Relaxed structures from a DFT study of an O vacancy near the interface of Hf0.5Zr0.5O2/SiO2 on Si(001)

They can include metastable forms and reference structures, such as a clean host or a free molecule. Learned potentials proposed many of the starting structures, and made any amorphous part.

A periodic cell (H8Hf34O259Si244Zr32), relaxed in HSE06:
577
Lattice="10.8885 10.8885 0 -10.8885 10.8885 0 1.0861 -0.355 38.0228" pbc="T T T"
O -2.576 8.087 0.201
Si -1.445 9.252 0.244
O -8.039 13.603 0.152
O 2.847 13.604 0.156
O -2.57 18.988 0.222
Si -6.864 14.728 0.29
Si 4.024 14.727 0.291
Si -1.43 20.143 0.276
Si 1.591 1.715 0.413
Si 1.993 7.052 0.366
Si -6.784 9.38 0.437
Si 4.103 9.379 0.431
Si 1.588 12.604 0.416
Si 2.005 17.933 0.386
Si -3.693 6.949 0.501
Si -3.687 17.847 0.505
Si -1.716 3.562 0.621
Si -3.393 12.667 0.552
Si 7.5 12.673 0.584
Si -1.719 14.448 0.611
Si 0.233 8.147 1.538
Si -8.064 10.934 1.626
Si 2.824 10.933 1.624
Si 0.241 19.026 1.556
Si 3.013 5.454 1.709
Si -2.419 10.892 1.702
Si 8.476 10.894 1.723
Si -5.22 13.655 1.653
Si 5.666 13.659 1.666
Si 3.022 16.336 1.725
Si -2.581 5.372 1.81
Si -5.257 8.178 1.752
Si 5.63 8.181 1.751
Si -2.58 16.258 1.806
Si 0.098 2.748 1.853
Si 0.093 13.638 1.851
Si -1.104 6.789 2.995
Si -9.364 9.525 3.004
Si 1.519 9.526 2.997
Si -3.859 9.56 3.046
Si -6.621 12.259 2.98
Si 4.265 12.257 2.983
Si -1.105 17.67 3.001
Si 1.554 4.149 3.065
Si -6.551 6.789 3.132
Si 4.331 6.789 3.123
Si 7.028 9.56 3.053
Si 1.551 15.034 3.069
Si -1.108 1.283 3.195
Si -3.969 4.097 3.164
Si -1.115 12.167 3.183
Si -3.97 14.981 3.156
Si -2.543 2.699 4.44
Si 0.209 5.481 4.438
Si -7.98 8.182 4.389
Si -2.486 8.158 4.371
Si 2.904 8.182 4.383
Si -5.262 10.907 4.384
Si 5.625 10.907 4.387
Si -7.964 13.622 4.377
Si -2.545 13.584 4.434
Si 2.922 13.619 4.38
Si 0.209 16.366 4.444
Si -2.487 19.043 4.373
Si -5.249 5.458 4.542
Si -10.636 10.828 4.499
Si 0.248 10.829 4.493
Si -5.253 16.345 4.531
Si -1.16 4.086 5.773
Si 4.247 4.074 5.804
Si -3.834 6.829 5.805
Si 1.564 6.837 5.78
Si -6.606 9.536 5.762
Si -1.156 9.49 5.796
Si 4.279 9.535 5.76
Si -3.911 12.243 5.78
Si 6.978 12.243 5.783
Si -9.285 12.254 5.787
Si 1.599 12.252 5.787
Si -1.162 14.969 5.772
Si 4.246 14.961 5.806
Si -3.838 17.713 5.802
Si 1.564 17.725 5.782
Si -1.156 20.377 5.797
Si 0.211 2.724 7.132
Si 2.907 5.466 7.136
Si -5.229 8.186 7.139
Si 5.657 8.184 7.136
Si -2.529 10.879 7.115
Si 8.36 10.878 7.116
Si -5.254 13.611 7.141
Si 0.209 13.61 7.133
Si 5.634 13.611 7.142
Si 2.907 16.354 7.139
Si -2.498 5.444 7.166
Si 0.204 8.152 7.166
Si -7.939 10.901 7.161
Si 2.947 10.9 7.16
Si -2.501 16.329 7.163
Si 0.204 19.04 7.167
Si -1.175 1.357 8.475
Si -3.891 4.077 8.499
Si 1.558 4.11 8.492
Si -6.596 6.805 8.492
Si -1.147 6.802 8.539
Si 4.292 6.805 8.491
Si -9.32 9.524 8.499
Si -3.864 9.542 8.505
Si 1.568 9.524 8.499
Si 7.023 9.54 8.503
Si -1.176 12.245 8.476
Si -6.577 12.262 8.527
Si 4.31 12.261 8.525
Si -3.892 14.964 8.499
Si 1.556 14.998 8.492
Si -1.149 17.688 8.538
Si 2.951 2.781 9.841
Si 0.167 10.865 9.829
Si 11.056 10.865 9.829
Si 2.95 13.669 9.841
Si -5.242 5.443 9.863
Si 0.209 5.439 9.889
Si 5.646 5.442 9.863
Si -7.937 8.178 9.86
Si -2.524 8.174 9.882
Si 2.951 8.178 9.86
Si 8.364 8.172 9.881
Si -5.196 10.909 9.874
Si 5.692 10.908 9.872
Si -2.542 13.592 9.857
Si 8.348 13.593 9.856
Si 0.207 16.326 9.89
Si 1.559 1.376 11.075
Si 1.558 12.264 11.076
Si -1.204 4.081 11.2
Si -3.903 6.813 11.223
Si 1.586 6.819 11.221
Si 6.986 6.811 11.223
Si -6.534 9.53 11.202
Si 4.354 9.531 11.201
Si -1.205 14.969 11.201
Si 1.585 17.707 11.22
Si 4.315 4.104 11.274
Si -1.183 9.537 11.267
Si 9.705 9.536 11.266
Si -3.862 12.245 11.292
Si 7.026 12.245 11.289
Si 4.314 14.992 11.274
Si 0.175 2.652 12.438
Si -7.923 10.971 12.405
Si 2.966 10.972 12.405
Si 0.173 13.54 12.439
Si -2.552 5.461 12.578
Si 2.967 5.518 12.61
Si -5.206 8.178 12.639
Si 0.221 8.174 12.581
Si 5.683 8.179 12.637
Si -2.553 16.347 12.581
Si 2.966 16.406 12.611
Si 0.22 19.061 12.581
Si -2.556 10.849 12.702
Si 8.333 10.849 12.7
Si -5.21 13.62 12.663
Si 5.678 13.619 12.661
Si 1.534 4.044 13.71
Si 1.668 9.605 13.75
Si 1.532 14.931 13.71
Si -9.222 9.604 13.75
Si -1.158 6.817 13.93
Si -6.611 12.203 13.928
Si -1.103 12.21 13.936
Si 4.278 12.204 13.929
Si 9.786 12.211 13.934
Si -1.159 17.704 13.931
Si -3.877 15.009 14.038
Si 7.011 15.012 14.032
Si -6.635 6.922 14.058
Si 4.254 6.924 14.056
Si -3.88 9.477 14.154
Si 7.008 9.478 14.153
Si 2.627 2.524 15.073
Si 0.046 5.182 15.065
Si 2.626 13.412 15.073
Si 0.044 16.068 15.067
Si 0.566 0.19 15.17
Si -2.163 2.97 15.194
Si -7.605 8.783 15.223
Si 3.282 8.783 15.224
Si -5.786 10.405 15.229
Si 5.102 10.406 15.229
Si 0.566 11.078 15.169
Si -2.164 13.853 15.204
Si -5.031 5.771 15.328
Si 5.857 5.774 15.326
Si -2.639 7.847 15.473
Si 8.249 7.848 15.473
O 1.565 1.403 15.602
O 1.566 12.29 15.603
O -1.048 4.088 15.666
O -1.049 14.973 15.671
O -3.818 6.767 15.772
O 7.069 6.769 15.773
H 0.829 5.806 16.152
H 0.828 16.694 16.152
O 3.055 3.329 16.417
O 3.053 14.22 16.415
O -2.704 13.09 16.545
O 8.179 13.098 16.533
O 0.331 10.264 16.575
H -5.508 10.834 16.629
H 5.382 10.834 16.629
O 0.333 21.155 16.577
O 5.127 5.422 16.739
O 2.508 8.675 16.697
O 5.135 16.305 16.743
O 2.511 19.566 16.698
O -1.967 8.104 16.959
O -1.966 18.996 16.958
Si 1.304 9.383 17.548
Si 1.307 20.274 17.549
O -4.396 14.467 17.91
O 6.492 14.46 17.927
Si 2.597 3.397 17.965
O -0.833 5.943 18.01
Si -3.016 13.633 18.037
Si 7.877 13.631 18.03
Si 2.595 14.288 17.964
O -0.837 16.834 18.009
O 1.082 4.009 18.091
Si 5.325 4.667 18.143
O 1.08 14.9 18.088
Si 5.326 15.552 18.15
Si -1.085 7.531 18.207
O 0.352 8.271 18.23
Si -1.083 18.423 18.206
O 0.355 19.159 18.227
O -1.649 3.507 18.504
O -1.652 14.398 18.509
O 3.838 4.219 18.64
O -8.221 12.809 18.59
O 2.66 12.81 18.585
O 3.836 15.106 18.64
Si -0.371 4.523 18.657
O -8.905 10.281 18.714
O 1.981 10.281 18.711
Si -0.374 15.414 18.655
O -3.424 12.446 19.028
O 7.484 12.426 19.004
O -4.947 5.586 19.331
O 5.943 5.589 19.323
Si 2.068 11.67 19.545
O -1.852 7.777 19.644
Si -8.812 11.668 19.55
O -1.846 18.673 19.643
O 0.573 1.275 19.93
O 0.562 12.161 19.92
O -4.236 10.131 20.027
O 6.666 10.123 20.012
O -0.155 4.76 20.232
O -0.155 15.654 20.23
Si -3.361 11.483 20.312
Si 7.542 11.474 20.294
O -1.769 11.176 20.493
O 9.132 11.17 20.491
Si -4.499 5.232 20.848
Si -4.5 16.123 20.841
O -7.942 11.511 20.897
O 2.936 11.518 20.892
Si -0.49 1.053 21.098
O -3.049 4.594 21.128
Si -0.497 11.941 21.093
O -3.052 15.484 21.122
Si -1.667 8.025 21.241
Si -1.662 18.92 21.241
Hf -4.875 8.834 21.349
Hf 6.015 8.839 21.339
O -4.515 6.705 21.543
O 6.377 6.711 21.53
O -5.592 15.091 21.486
O 5.303 15.087 21.499
O -0.492 8.981 21.61
O -0.484 19.868 21.619
O 3.274 5.801 21.72
O -3.812 12.136 21.709
O 7.086 12.141 21.682
O 3.284 16.689 21.743
Zr -1.148 15.394 21.848
O -0.84 2.441 21.93
Zr -1.145 4.505 21.854
O 4.167 8.277 21.941
O -0.842 13.331 21.927
O -6.72 8.278 21.959
O -1.54 6.625 22.103
O -3.008 8.603 22.057
O 7.882 8.61 22.052
O -1.539 17.517 22.098
O 2.874 3.187 22.215
Si 3.906 4.409 22.245
O 1.575 7.73 22.2
O 2.874 14.082 22.226
O 1.579 18.614 22.221
Si 3.917 15.296 22.265
O 0.158 0.312 22.389
Si 3.04 7.227 22.426
O 0.154 11.2 22.38
Si 3.045 18.114 22.448
O 5.444 10.297 22.628
O -5.417 10.272 22.663
Hf -7.742 11.974 22.81
Hf 3.149 11.969 22.806
O 0.414 4.83 23.204
Zr 0.707 9.26 23.163
O 0.414 15.717 23.193
Zr 0.713 20.153 23.173
O -8.279 10.011 23.328
O 2.602 10.006 23.318
Zr -3.282 6.672 23.38
Zr -3.282 17.564 23.369
Hf -4.284 11.766 23.607
Hf 6.6 11.786 23.576
O -5.988 12.831 23.628
O 4.901 12.851 23.612
O 1.603 1.864 23.771
O 1.604 12.746 23.766
O 3.858 4.635 23.9
O -4.399 5.055 23.898
O 3.868 15.518 23.921
O -4.402 15.946 23.869
Hf -0.438 1.588 23.994
O -2.014 4.91 23.989
Hf -0.436 12.475 23.987
O -2.014 15.803 23.98
O 3.362 7.242 24.097
O -4.988 7.642 24.123
O 5.897 7.65 24.098
O -2.463 12.902 24.055
O 8.427 12.909 24.054
O 3.367 18.131 24.119
Hf 1.865 3.866 24.238
Zr -6.433 9.234 24.2
Zr 4.458 9.239 24.175
Hf 1.862 14.753 24.229
O 0.597 7.854 24.722
O 0.602 18.758 24.735
Zr -0.45 6.051 24.81
O -2.146 7.476 24.847
O -0.242 10.67 24.792
O 10.647 10.674 24.805
Zr -0.441 16.951 24.79
O -2.144 18.373 24.835
O 6.255 10.203 24.948
Hf 5.057 5.96 25.037
O -4.66 10.19 25.012
O 3.725 11.249 25.124
Zr -3.365 14.542 25.074
Zr 7.528 14.545 25.098
Hf 5.061 16.849 25.067
O -7.178 11.248 25.156
O 0.127 3.105 25.32
O 0.131 13.993 25.311
O 1.397 5.511 25.526
O 1.408 16.406 25.509
O -4.299 12.612 25.588
O 6.588 12.619 25.575
Zr -6.334 13.107 25.787
Zr 4.551 13.125 25.765
O 2.724 3.044 25.958
O 2.72 13.933 25.956
O -5.285 14.947 25.977
O 5.605 14.947 26.006
Hf 2.174 7.354 26.065
O -7.165 8.802 26.112
O 3.72 8.808 26.085
Hf 2.168 18.238 26.09
O -4.171 6.31 26.414
O 6.722 6.308 26.373
O 3.781 6.069 26.566
O -2.254 9.799 26.579
O 8.639 9.785 26.591
O 3.786 16.97 26.6
O -1.111 6.019 26.691
O -1.08 16.925 26.665
Hf 8.323 7.614 26.843
Hf -0.343 10.484 26.839
Zr 6.844 10.666 26.82
O 1.475 0.811 26.936
Hf -2.567 7.622 26.86
O 1.28 9.153 26.93
Hf 10.55 10.475 26.853
Zr -4.06 10.646 26.881
O 1.476 11.702 26.915
O 1.286 20.042 26.949
O -2.884 3.796 26.999
Zr -7.856 10.498 26.998
Zr 3.035 10.508 26.97
O -2.884 14.676 26.972
O -0.939 1.501 27.128
O -0.934 12.398 27.122
Hf 0.94 2.748 27.224
Hf 0.948 13.642 27.22
O -6.152 11.799 27.423
O 4.717 11.823 27.399
O 6.54 8.831 27.627
O -4.229 8.803 27.761
Zr -4.372 15.855 27.94
Zr -4.377 4.961 27.983
O 1.943 6.922 28.107
O -0.918 7.946 28.123
O 1.914 17.801 28.129
O -0.915 18.838 28.116
O 7.282 12.062 28.239
O -0.487 3.947 28.282
O -3.595 12.068 28.252
O -0.481 14.849 28.266
O 2.266 3.778 28.401
O 2.261 14.696 28.396
Hf -1.99 13.438 28.461
Hf 8.889 13.418 28.475
O -5.958 14.574 28.492
O 4.922 14.596 28.533
Zr 3.366 5.497 28.56
Zr 3.375 16.403 28.59
O -2.853 17.095 28.601
O -2.885 6.27 28.686
Hf -0.944 5.881 28.841
Hf -0.919 16.784 28.829
O 5.218 6.424 28.911
O -0.266 10.359 28.922
O 10.618 10.361 28.94
O -5.644 6.423 28.982
Zr 0.839 8.534 29.041
O 2.77 9.746 28.953
O -8.147 9.764 28.988
Zr 0.824 19.433 29.072
Zr -5.258 12.842 29.262
Zr 5.61 12.806 29.263
O 0.922 1.887 29.448
O 0.92 12.783 29.422
Hf 5.787 8.354 29.46
O -3.581 14.388 29.48
O 7.303 14.376 29.488
Hf -4.992 8.302 29.58
O -5.422 10.396 29.692
O 5.416 10.486 29.694
O -7.106 12.397 29.97
O 3.743 12.416 29.961
O 0.227 6.913 30.162
O 0.192 17.839 30.203
Hf 2.373 2.961 30.289
O -1.621 12.793 30.341
Hf 2.356 13.872 30.278
O 2.938 5.093 30.446
O 9.256 12.776 30.356
O 7.387 8.222 30.459
O 2.904 16.002 30.462
Hf -7.209 10.359 30.585
Hf 3.628 10.388 30.587
Zr -0.009 11.39 30.651
Zr 10.896 11.388 30.674
O -1.358 4.673 30.821
O -1.335 15.573 30.823
O -6.444 8.454 30.965
O 4.424 8.498 30.963
O 0.867 9.36 30.953
O 0.861 20.263 30.988
O -5.048 13.449 31.324
O 5.845 13.404 31.328
Zr 7.914 14.142 31.498
Zr -2.965 14.16 31.494
O 1.986 0.869 31.671
O 1.052 3.726 31.71
O 1.956 11.755 31.668
O 1.059 14.588 31.728
Si -3.339 8.433 31.755
O -1.82 7.906 31.94
Si -0.322 4.513 32.037
Si 7.723 8.425 32.023
Si -0.301 15.402 32.04
O 3.501 14.272 32.146
O 3.484 3.385 32.166
O -3.813 4.954 32.167
Hf 0.157 7.873 32.163
O -3.802 15.853 32.182
Hf 0.278 18.758 32.239
O 2.371 7.228 32.319
O -3.473 9.974 32.296
O -1.043 10.987 32.331
O -1.708 18.752 32.286
O 7.487 9.976 32.384
O 9.892 11.037 32.389
O 2.412 18.116 32.352
Zr 2.491 5.21 32.535
Si -6.061 13.516 32.601
Si 4.825 13.492 32.597
Zr 2.524 16.085 32.562
O 0.292 5.843 32.695
O -7.631 9.853 32.75
O -3.089 12.602 32.685
O 7.801 12.61 32.728
O 0.35 16.71 32.71
O -4.391 7.61 32.843
O 3.206 9.854 32.754
O 6.522 7.622 32.851
O 4.741 5.986 33.04
Hf -6.802 7.958 33.05
Hf 4.029 7.965 33.017
Si -2.525 11.118 32.959
Si 8.414 11.154 33.02
O -6.601 12.023 32.967
O 4.257 12.009 32.961
O 4.733 16.843 33.045
Si -8.109 11.374 33.057
Si 2.743 11.374 33.059
O -1.106 3.592 33.155
Si -4.506 5.969 33.183
Si 6.386 5.979 33.192
O -1.108 14.49 33.151
O -5.459 14.225 33.939
O 5.425 14.198 33.937
O 0.162 8.706 33.962
O 0.299 19.61 34.03
O 1.953 0.78 34.378
O 1.923 11.673 34.382
O 2.424 5.247 34.489
O 2.445 16.121 34.517
O -3.72 5.829 34.604
O -2.688 10.939 34.585
O 8.249 10.956 34.638
O -3.702 16.753 34.609
Si -0.897 3.431 34.815
Si -0.901 14.317 34.808
O 3.395 7.663 34.885
O 3.436 18.529 34.906
O 0.627 2.873 35.16
O 0.624 13.768 35.163
O -1.671 7.443 35.332
O -2.082 13.361 35.306
O 8.805 13.382 35.337
O -1.613 18.339 35.347
O 3.486 2.543 35.417
O -1.269 4.896 35.374
Si -0.19 8.141 35.421
O 3.484 13.417 35.418
O -1.272 15.778 35.378
Si 1.965 1.943 35.52
Si 2.426 6.504 35.507
Si 1.956 12.833 35.525
Si -5.778 13.691 35.461
Si 5.108 13.68 35.464
Si 2.462 17.375 35.537
Si -0.129 19.031 35.462
Si -2.427 6.036 35.571
Si -3.084 12.117 35.615
O -4.69 12.471 35.595
O 6.203 12.465 35.609
Si -2.402 16.945 35.572
Si 7.812 12.133 35.652
O 0.915 7.02 35.771
O 0.957 17.894 35.83
O -0.127 9.218 36.667
O -5.456 14.687 36.712
O 5.428 14.681 36.711
O -0.088 20.11 36.705
O 1.88 1.248 36.981
O 2.84 5.938 36.972
O 1.873 12.136 36.986
O 2.885 16.801 36.996
O -3.034 5.971 37.074
O -2.736 11.674 37.121
O -3.019 16.883 37.071
H -5.052 9.597 37.249
H 5.837 9.599 37.245
O 8.149 11.686 37.155
H -0.158 3.629 37.31
H -0.153 14.523 37.306
O -6.786 7.899 37.99
O 4.105 7.895 37.977
